Relaxed point defects in RuPt4Ni5 (Cmmm)

Each is one defect in a periodic cell, named by the atoms that it adds and removes. Nearby atoms may have rearranged, and its site needn't be the most stable one. Unless it was free, the lattice is the bulk crystal's, which may come from another functional.

One interstitial H atom (HNi20Pt16Ru4, net moment 31.3 μB), relaxed in r2SCAN with the lattice free:
41
Lattice="-7.6451 0 -0.0008 11.4669 0 -7.1737 -9.5567 -9.5393 -3.5884" pbc="T T T"
Ni -7.586 -9.538 -8.975
Ni -3.887 -9.538 -8.973
H -1.914 -9.538 -8.974
Ni -1.914 -7.672 -8.974
Ni 1.908 -7.705 -8.973
Ni 0.002 -5.747 -8.974
Ni 3.815 -5.747 -8.972
Ru -5.737 -9.538 -7.17
Pt -7.647 -7.647 -7.178
Pt -3.826 -7.648 -7.175
Pt -1.914 -5.711 -7.184
Pt 1.908 -5.71 -7.179
Pt -0.004 -3.826 -7.175
Pt 3.82 -3.827 -7.18
Pt 1.909 -1.889 -7.184
Pt 5.73 -1.89 -7.182
Ru -9.558 -9.538 -7.127
Ni -11.47 -9.538 -5.387
Ni -7.648 -9.538 -5.387
Ni -9.558 -7.692 -5.385
Ni -5.737 -7.692 -5.388
Ni -7.648 -5.744 -5.387
Ni -3.825 -5.745 -5.386
Ni -1.919 -3.79 -5.385
Ni 1.913 -3.79 -5.387
Ni -0.003 -1.865 -5.386
Ni 3.82 -1.832 -5.386
Ru -13.382 -9.538 -3.647
Ru -9.558 -9.538 -3.604
Pt -11.469 -7.648 -3.598
Pt -7.648 -7.647 -3.596
Pt -9.558 -5.71 -3.594
Pt -5.737 -5.711 -3.589
Pt -7.647 -3.826 -3.597
Pt -3.826 -3.827 -3.592
Pt -1.915 -1.889 -3.588
Pt 1.909 -1.89 -3.589
Ni -9.559 -3.792 -1.799
Ni -5.736 -3.793 -1.799
Ni -7.647 -1.845 -1.797
Ni -3.826 -1.845 -1.801
